Relaxed structures: Ba2ScBiO6

In Ba2ScBiO6, every Ba atom was replaced by Ca or Sr. Each began in the structure of Ba2ScBiO6, and the atoms and the lattice relaxed within its symmetry.

Ba2ScBiO6 (R-3), relaxed in optB88-vdW (VASP):
{"group": "R-3", "cell": {"a": 5.967, "c": 14.573}, "sites": [["Ba", "6c", 0, 0, 0.25], ["Bi", "3a", 0, 0, 0], ["O", "18f", 0.0015, 0.4751, 0.2495], ["Sc", "3b", 0, 0, 0.5]]}

Ba2ScBiO6 (R-3), relaxed in optPBE-vdW (VASP):
{"group": "R-3", "cell": {"a": 6.0, "c": 14.655}, "sites": [["Ba", "6c", 0, 0, 0.25], ["Bi", "3a", 0, 0, 0], ["O", "18f", 0.0013, 0.4748, 0.2496], ["Sc", "3b", 0, 0, 0.5]]}

Ca2ScBiO6 (R-3), relaxed in optB88-vdW (VASP):
{"group": "R-3", "cell": {"a": 5.74, "c": 14.157}, "sites": [["Bi", "3a", 0, 0, 0], ["Ca", "6c", 0, 0, 0.2319], ["O", "18f", 0.0086, 0.6039, 0.7551], ["Sc", "3b", 0, 0, 0.5]]}

Ca2ScBiO6 (R-3), relaxed in optPBE-vdW (VASP):
{"group": "R-3", "cell": {"a": 5.768, "c": 14.24}, "sites": [["Bi", "3a", 0, 0, 0], ["Ca", "6c", 0, 0, 0.232], ["O", "18f", 0.0087, 0.405, 0.7549], ["Sc", "3b", 0, 0, 0.5]]}

Ca2ScBiO6 (R-3), relaxed in r2SCAN (our DFT code):
{"group": "R-3", "cell": {"a": 5.7, "c": 14.045}, "sites": [["Bi", "3a", 0, 0, 0], ["Ca", "6c", 0, 0, 0.2326], ["O", "18f", 0.0101, 0.4083, 0.7544], ["Sc", "3b", 0, 0, 0.5]]}

Ca2ScBiO6 (R-3), relaxed in HSE06 (our DFT code):
{"group": "R-3", "cell": {"a": 5.681, "c": 14.047}, "sites": [["Bi", "3a", 0, 0, 0], ["Ca", "6c", 0, 0, 0.2319], ["O", "18f", 0.0113, 0.6013, 0.754], ["Sc", "3b", 0, 0, 0.5]]}

Sr2ScBiO6 (R-3), relaxed in optB88-vdW (VASP):
{"group": "R-3", "cell": {"a": 5.88, "c": 14.149}, "sites": [["Bi", "3a", 0, 0, 0], ["O", "18f", 0.0008, 0.4289, 0.2492], ["Sc", "3b", 0, 0, 0.5], ["Sr", "6c", 0, 0, 0.25]]}

Sr2ScBiO6 (R-3), relaxed in optPBE-vdW (VASP):
{"group": "R-3", "cell": {"a": 5.91, "c": 14.239}, "sites": [["Bi", "3a", 0, 0, 0], ["O", "18f", 0.0006, 0.4291, 0.2492], ["Sc", "3b", 0, 0, 0.5], ["Sr", "6c", 0, 0, 0.25]]}

Sr2ScBiO6 (R-3), held on the lattice of Ba2ScBiO6, relaxed in PBEsol (our DFT code):
{"group": "R-3", "cell": {"a": 5.904, "c": 14.426}, "sites": [["Bi", "3a", 0, 0, 0], ["O", "18f", 0.0014, 0.5699, 0.751], ["Sc", "3b", 0, 0, 0.5], ["Sr", "6c", 0, 0, 0.248]]}

Sr2ScBiO6 (R-3), held on the lattice of Ba2ScBiO6, relaxed in optB88-vdW (VASP):
{"group": "R-3", "cell": {"a": 5.967, "c": 14.573}, "sites": [["Bi", "3a", 0, 0, 0], ["O", "18f", 0, 0.4299, 0.2491], ["Sc", "3b", 0, 0, 0.5], ["Sr", "6c", 0, 0, 0.2491]]}

Sr2ScBiO6 (R-3), held on the lattice of Ba2ScBiO6, relaxed in optPBE-vdW (VASP):
{"group": "R-3", "cell": {"a": 6.0, "c": 14.655}, "sites": [["Bi", "3a", 0, 0, 0], ["O", "18f", 0.0002, 0.5701, 0.7508], ["Sc", "3b", 0, 0, 0.5], ["Sr", "6c", 0, 0, 0.2492]]}

Sr2ScBiO6 (R-3), held on the lattice of Ba2ScBiO6, relaxed in r2SCAN (our DFT code):
{"group": "R-3", "cell": {"a": 5.928, "c": 14.52}, "sites": [["Bi", "3a", 0, 0, 0], ["O", "18f", 0.0023, 0.4361, 0.7504], ["Sc", "3b", 0, 0, 0.5], ["Sr", "6c", 0, 0, 0.2486]]}

Sr2ScBiO6 (R-3), held on the lattice of Ba2ScBiO6, relaxed in HSE06 (our DFT code):
{"group": "R-3", "cell": {"a": 5.907, "c": 14.471}, "sites": [["Bi", "3a", 0, 0, 0], ["O", "18f", 0.0038, 0.4375, 0.7501], ["Sc", "3b", 0, 0, 0.5], ["Sr", "6c", 0, 0, 0.2483]]}
